Relaxed structures from a DFT study of these cases:
- the reaction Rh* + HCOOH(g) → Rh(HCOO)* + 0.5 H2(g) at the added Rh atom (originally bonded to 3 Rh) on Rh(111) with an adatom
- the reaction Rh(HCOO)* → Rh(HCOO)(g) at the added Rh atom (originally bonded to 3 Rh) on Rh(111) with an adatom
- the reaction Rh* + HCOOH(g) → Rh(HCOO)(g) + 0.5 H2(g) at the added Rh atom (originally bonded to 3 Rh) on Rh(111) with an adatom
- the etch reaction Rh(s) + HCOOH(g) → Rh(HCOO)(g) + 0.5 H2(g) of bulk Rh (Fm-3m)
- the added Rh atom (originally bonded to 3 Rh) carrying 1 HCOO on Rh(111) with an adatom

They can include metastable forms and reference structures, such as a clean host or a free molecule. Learned potentials proposed many of the starting structures, and made any amorphous part.

A slab (1 C, 1 H, 2 O and 76 Rh atoms, net moment 3.9 μB), relaxed in r2SCAN+rVV10 with the first 25 atoms held:
80
Lattice="13.3927 0 0 6.6964 11.5985 0 0 0 25" pbc="T T F"
Rh 1.339 0.773 6
Rh 4.018 0.773 6
Rh 6.696 0.773 6
Rh 9.375 0.773 6
Rh 12.053 0.773 6
Rh 2.678 3.093 6
Rh 5.357 3.093 6
Rh 8.036 3.093 6
Rh 10.714 3.093 6
Rh 13.393 3.093 6
Rh 4.018 5.413 6
Rh 6.696 5.413 6
Rh 9.375 5.413 6
Rh 12.053 5.413 6
Rh 14.732 5.413 6
Rh 5.357 7.732 6
Rh 8.036 7.732 6
Rh 10.714 7.732 6
Rh 13.393 7.732 6
Rh 16.071 7.732 6
Rh 6.696 10.052 6
Rh 9.375 10.052 6
Rh 12.053 10.052 6
Rh 14.732 10.052 6
Rh 17.411 10.052 6
Rh 2.678 1.544 8.128
Rh 13.391 1.547 8.135
Rh 5.374 1.556 8.148
Rh 10.71 1.556 8.145
Rh 4.021 3.869 8.128
Rh 9.38 3.87 8.148
Rh 12.043 3.863 8.14
Rh 14.731 3.867 8.132
Rh 5.355 6.186 8.128
Rh 8.042 6.178 8.145
Rh 10.706 6.178 8.14
Rh 13.393 6.186 8.131
Rh 16.074 6.192 8.136
Rh 6.698 8.506 8.13
Rh 9.374 8.503 8.136
Rh 12.053 8.505 8.132
Rh 14.738 8.504 8.135
Rh 17.407 8.503 8.133
Rh 8.04 10.827 8.13
Rh 10.71 10.826 8.128
Rh 13.397 10.827 8.128
Rh 16.071 10.823 8.127
Rh 18.751 10.826 8.129
Rh 8.029 1.557 8.156
Rh 6.702 3.855 8.155
Rh 2.676 0 10.267
Rh 9.392 2.227 10.281
Rh 1.343 2.322 10.267
Rh 4.005 2.316 10.257
Rh 12.057 2.322 10.28
Rh 2.684 4.636 10.262
Rh 5.336 4.65 10.264
Rh 13.411 4.64 10.271
Rh 7.965 4.7 10.281
Rh 10.81 4.695 10.318
Rh 6.693 6.98 10.265
Rh 9.379 6.961 10.281
Rh 12.063 6.976 10.271
Rh 14.736 6.962 10.268
Rh 17.408 6.964 10.273
Rh 5.365 9.283 10.261
Rh 8.037 9.284 10.268
Rh 10.718 9.281 10.267
Rh 13.393 9.285 10.261
Rh 16.075 9.274 10.272
Rh 6.702 11.597 10.269
Rh 12.045 11.588 10.257
Rh 14.73 11.575 10.263
Rh 17.427 11.585 10.263
Rh 6.702 2.322 10.371
Rh 9.302 3.823 12.102
O 6.411 2.153 12.452
C 7.026 2.507 13.484
O 8.116 3.134 13.598
H 6.548 2.23 14.436

A slab (1 C, 1 H, 2 O and 76 Rh atoms, net moment 0.2 μB), relaxed in r2SCAN+rVV10 with the first 25 atoms held:
80
Lattice="13.3927 0 0 6.6964 11.5985 0 0 0 25" pbc="T T F"
Rh 1.339 0.773 6
Rh 4.018 0.773 6
Rh 6.696 0.773 6
Rh 9.375 0.773 6
Rh 12.053 0.773 6
Rh 2.678 3.093 6
Rh 5.357 3.093 6
Rh 8.036 3.093 6
Rh 10.714 3.093 6
Rh 13.393 3.093 6
Rh 4.018 5.413 6
Rh 6.696 5.413 6
Rh 9.375 5.413 6
Rh 12.053 5.413 6
Rh 14.732 5.413 6
Rh 5.357 7.732 6
Rh 8.036 7.732 6
Rh 10.714 7.732 6
Rh 13.393 7.732 6
Rh 16.071 7.732 6
Rh 6.696 10.052 6
Rh 9.375 10.052 6
Rh 12.053 10.052 6
Rh 14.732 10.052 6
Rh 17.411 10.052 6
Rh 2.677 1.548 8.125
Rh 5.361 1.549 8.127
Rh 13.389 1.548 8.127
Rh 8.038 1.551 8.14
Rh 10.711 1.552 8.136
Rh 4.024 3.87 8.127
Rh 6.706 3.876 8.135
Rh 9.378 3.872 8.14
Rh 12.05 3.869 8.103
Rh 14.728 3.869 8.128
Rh 10.711 6.181 8.139
Rh 13.386 6.186 8.136
Rh 16.073 6.188 8.131
Rh 9.371 8.493 8.135
Rh 12.05 8.5 8.14
Rh 14.733 8.506 8.135
Rh 17.412 8.505 8.13
Rh 8.034 10.818 8.127
Rh 10.712 10.82 8.126
Rh 13.396 10.822 8.135
Rh 16.071 10.824 8.135
Rh 18.75 10.822 8.131
Rh 5.373 6.192 8.152
Rh 8.021 6.195 8.151
Rh 6.699 8.487 8.152
Rh 2.679 0.009 10.258
Rh 5.355 0.001 10.259
Rh 10.714 0.003 10.262
Rh 13.393 0.008 10.26
Rh 1.339 2.32 10.257
Rh 4.011 2.314 10.258
Rh 6.694 2.321 10.263
Rh 9.38 2.311 10.282
Rh 12.052 2.331 10.259
Rh 5.346 4.621 10.26
Rh 8.028 4.614 10.295
Rh 10.729 4.626 10.331
Rh 13.38 4.636 10.259
Rh 16.065 4.634 10.26
Rh 9.39 6.981 10.294
Rh 12.06 6.957 10.284
Rh 14.729 6.957 10.262
Rh 17.39 6.953 10.258
Rh 8.046 9.296 10.26
Rh 10.712 9.281 10.262
Rh 13.391 9.282 10.266
Rh 16.07 9.279 10.268
Rh 18.745 9.299 10.259
Rh 14.727 11.597 10.267
Rh 6.697 6.957 10.367
Rh 9.276 5.487 12.229
O 6.349 7.145 12.437
C 6.93 6.807 13.496
O 8.018 6.191 13.653
H 6.415 7.091 14.426

A slab (1 C, 1 H, 2 O and 76 Rh atoms, net moment 0.7 μB), relaxed in r2SCAN+rVV10 with the first 25 atoms held:
80
Lattice="13.3927 0 0 6.6964 11.5985 0 0 0 25" pbc="T T F"
Rh 1.339 0.773 6
Rh 4.018 0.773 6
Rh 6.696 0.773 6
Rh 9.375 0.773 6
Rh 12.053 0.773 6
Rh 2.678 3.093 6
Rh 5.357 3.093 6
Rh 8.036 3.093 6
Rh 10.714 3.093 6
Rh 13.393 3.093 6
Rh 4.018 5.413 6
Rh 6.696 5.413 6
Rh 9.375 5.413 6
Rh 12.053 5.413 6
Rh 14.732 5.413 6
Rh 5.357 7.732 6
Rh 8.036 7.732 6
Rh 10.714 7.732 6
Rh 13.393 7.732 6
Rh 16.071 7.732 6
Rh 6.696 10.052 6
Rh 9.375 10.052 6
Rh 12.053 10.052 6
Rh 14.732 10.052 6
Rh 17.411 10.052 6
Rh 2.677 1.548 8.124
Rh 5.362 1.55 8.126
Rh 13.387 1.549 8.129
Rh 8.042 1.554 8.143
Rh 10.709 1.554 8.138
Rh 4.022 3.871 8.127
Rh 6.702 3.872 8.128
Rh 9.376 3.87 8.132
Rh 12.045 3.865 8.114
Rh 14.731 3.868 8.127
Rh 10.71 6.181 8.137
Rh 13.389 6.187 8.134
Rh 16.075 6.188 8.132
Rh 9.372 8.488 8.142
Rh 12.052 8.502 8.139
Rh 14.734 8.507 8.134
Rh 17.412 8.505 8.13
Rh 8.036 10.817 8.126
Rh 10.714 10.821 8.127
Rh 13.397 10.826 8.134
Rh 16.072 10.826 8.135
Rh 18.75 10.823 8.132
Rh 5.373 6.194 8.155
Rh 8.019 6.191 8.151
Rh 6.699 8.488 8.151
Rh 0.005 0.006 10.261
Rh 2.681 0.008 10.256
Rh 5.355 0.001 10.26
Rh 8.034 0.004 10.267
Rh 10.715 0.009 10.263
Rh 1.341 2.32 10.257
Rh 4.011 2.315 10.258
Rh 6.692 2.32 10.262
Rh 9.382 2.333 10.29
Rh 12.055 2.326 10.261
Rh 5.344 4.622 10.26
Rh 7.995 4.624 10.272
Rh 13.39 4.635 10.258
Rh 16.067 4.636 10.259
Rh 10.764 4.663 10.319
Rh 9.393 6.967 10.303
Rh 12.069 6.972 10.279
Rh 14.734 6.96 10.263
Rh 17.392 6.957 10.26
Rh 8.046 9.297 10.261
Rh 10.716 9.282 10.264
Rh 13.395 9.289 10.266
Rh 16.072 9.284 10.266
Rh 18.745 9.301 10.258
Rh 6.701 6.967 10.369
Rh 9.268 5.252 12.227
O 6.471 7.206 12.447
C 7.112 6.914 13.483
O 8.182 6.258 13.614
H 6.678 7.285 14.424

A slab (1 C, 1 H, 2 O and 76 Rh atoms, net moment 0.6 μB), relaxed in r2SCAN+rVV10 with the first 25 atoms held:
80
Lattice="13.3927 0 0 6.6964 11.5985 0 0 0 25" pbc="T T F"
Rh 1.339 0.773 6
Rh 4.018 0.773 6
Rh 6.696 0.773 6
Rh 9.375 0.773 6
Rh 12.053 0.773 6
Rh 2.678 3.093 6
Rh 5.357 3.093 6
Rh 8.036 3.093 6
Rh 10.714 3.093 6
Rh 13.393 3.093 6
Rh 4.018 5.413 6
Rh 6.696 5.413 6
Rh 9.375 5.413 6
Rh 12.053 5.413 6
Rh 14.732 5.413 6
Rh 5.357 7.732 6
Rh 8.036 7.732 6
Rh 10.714 7.732 6
Rh 13.393 7.732 6
Rh 16.071 7.732 6
Rh 6.696 10.052 6
Rh 9.375 10.052 6
Rh 12.053 10.052 6
Rh 14.732 10.052 6
Rh 17.411 10.052 6
Rh 2.678 1.546 8.129
Rh 5.362 1.548 8.135
Rh 13.387 1.548 8.136
Rh 8.04 1.551 8.144
Rh 10.71 1.552 8.144
Rh 4.02 3.865 8.131
Rh 6.703 3.867 8.141
Rh 9.375 3.869 8.142
Rh 12.046 3.867 8.141
Rh 14.73 3.865 8.131
Rh 5.361 6.184 8.13
Rh 8.044 6.179 8.141
Rh 10.706 6.179 8.141
Rh 13.389 6.184 8.131
Rh 16.071 6.184 8.129
Rh 6.697 8.505 8.13
Rh 9.375 8.5 8.134
Rh 12.052 8.504 8.13
Rh 14.731 8.505 8.129
Rh 17.412 8.505 8.129
Rh 8.036 10.825 8.128
Rh 10.713 10.825 8.128
Rh 13.394 10.826 8.129
Rh 16.071 10.827 8.13
Rh 18.749 10.826 8.129
Rh 2.678 -0.001 10.258
Rh 9.374 2.239 10.278
Rh 1.346 2.317 10.265
Rh 4.011 2.317 10.264
Rh 6.689 2.313 10.276
Rh 12.061 2.313 10.277
Rh 2.678 4.64 10.26
Rh 5.34 4.637 10.269
Rh 13.409 4.636 10.269
Rh 7.95 4.683 10.297
Rh 10.801 4.685 10.3
Rh 6.692 6.973 10.266
Rh 9.374 6.967 10.28
Rh 12.058 6.973 10.267
Rh 14.737 6.961 10.26
Rh 17.406 6.961 10.259
Rh 5.356 9.277 10.26
Rh 8.034 9.284 10.265
Rh 10.715 9.284 10.265
Rh 13.394 9.277 10.26
Rh 16.071 9.273 10.258
Rh 6.702 11.592 10.264
Rh 12.048 11.592 10.264
Rh 14.721 11.583 10.266
Rh 17.421 11.584 10.266
Rh 9.371 3.828 12.115
O 8.262 3.534 13.934
O 10.447 3.662 13.96
C 9.35 3.519 14.574
H 9.346 3.384 15.663

A slab (1 C, 1 H, 2 O and 76 Rh atoms, net moment 0.5 μB), relaxed in r2SCAN+rVV10 with the first 25 atoms held:
80
Lattice="13.3927 0 0 6.6964 11.5985 0 0 0 25" pbc="T T F"
Rh 1.339 0.773 6
Rh 4.018 0.773 6
Rh 6.696 0.773 6
Rh 9.375 0.773 6
Rh 12.053 0.773 6
Rh 2.678 3.093 6
Rh 5.357 3.093 6
Rh 8.036 3.093 6
Rh 10.714 3.093 6
Rh 13.393 3.093 6
Rh 4.018 5.413 6
Rh 6.696 5.413 6
Rh 9.375 5.413 6
Rh 12.053 5.413 6
Rh 14.732 5.413 6
Rh 5.357 7.732 6
Rh 8.036 7.732 6
Rh 10.714 7.732 6
Rh 13.393 7.732 6
Rh 16.071 7.732 6
Rh 6.696 10.052 6
Rh 9.375 10.052 6
Rh 12.053 10.052 6
Rh 14.732 10.052 6
Rh 17.411 10.052 6
Rh 2.673 1.55 8.135
Rh 5.356 1.546 8.129
Rh 8.04 1.549 8.134
Rh 10.719 1.55 8.143
Rh 13.39 1.555 8.142
Rh 4.015 3.865 8.131
Rh 6.698 3.866 8.13
Rh 9.38 3.869 8.143
Rh 12.056 3.868 8.142
Rh 14.722 3.865 8.141
Rh 5.356 6.184 8.129
Rh 8.038 6.186 8.13
Rh 10.72 6.179 8.142
Rh 13.386 6.179 8.141
Rh 16.067 6.184 8.131
Rh 6.697 8.506 8.129
Rh 9.375 8.504 8.13
Rh 12.053 8.499 8.135
Rh 14.73 8.504 8.131
Rh 17.409 8.505 8.128
Rh 8.035 10.826 8.13
Rh 10.714 10.826 8.128
Rh 13.391 10.824 8.129
Rh 16.072 10.827 8.13
Rh 18.751 10.827 8.13
Rh 5.356 -0.001 10.258
Rh 12.047 2.231 10.286
Rh 1.344 2.314 10.279
Rh 4.023 2.318 10.265
Rh 6.689 2.317 10.264
Rh 9.367 2.315 10.276
Rh 2.693 4.636 10.268
Rh 5.356 4.639 10.26
Rh 8.016 4.637 10.267
Rh 10.635 4.677 10.286
Rh 13.483 4.692 10.304
Rh 4.022 6.962 10.26
Rh 6.69 6.962 10.258
Rh 9.37 6.974 10.265
Rh 12.051 6.967 10.279
Rh 14.736 6.974 10.269
Rh 5.356 9.273 10.259
Rh 8.034 9.277 10.261
Rh 10.712 9.286 10.265
Rh 13.394 9.285 10.265
Rh 16.071 9.277 10.259
Rh 6.706 11.586 10.265
Rh 9.378 11.594 10.265
Rh 14.725 11.593 10.264
Rh 17.398 11.583 10.267
Rh 12.025 3.85 12.113
O 10.942 3.21 13.879
O 12.816 4.33 14.022
C 11.838 3.746 14.58
H 11.782 3.711 15.676

A molecule (1 C, 1 H, 2 O and 1 Rh atoms), relaxed in r2SCAN+rVV10:
5
pbc="F F F"
Rh -1.031 0.788 1.304
O -0.02 1.007 -0.419
C 0.291 -0.222 -0.368
O -0.143 -0.881 0.625
H 0.903 -0.691 -1.143

A molecule (1 C, 1 H, 2 O and 1 Rh atoms, net moment 2 μB), relaxed in r2SCAN+rVV10:
5
pbc="F F F"
Rh -0.979 -1.139 1.294
O 0.329 0.579 0.885
C 0.259 0.302 -0.343
O -0.411 -0.674 -0.775
H 0.802 0.933 -1.061
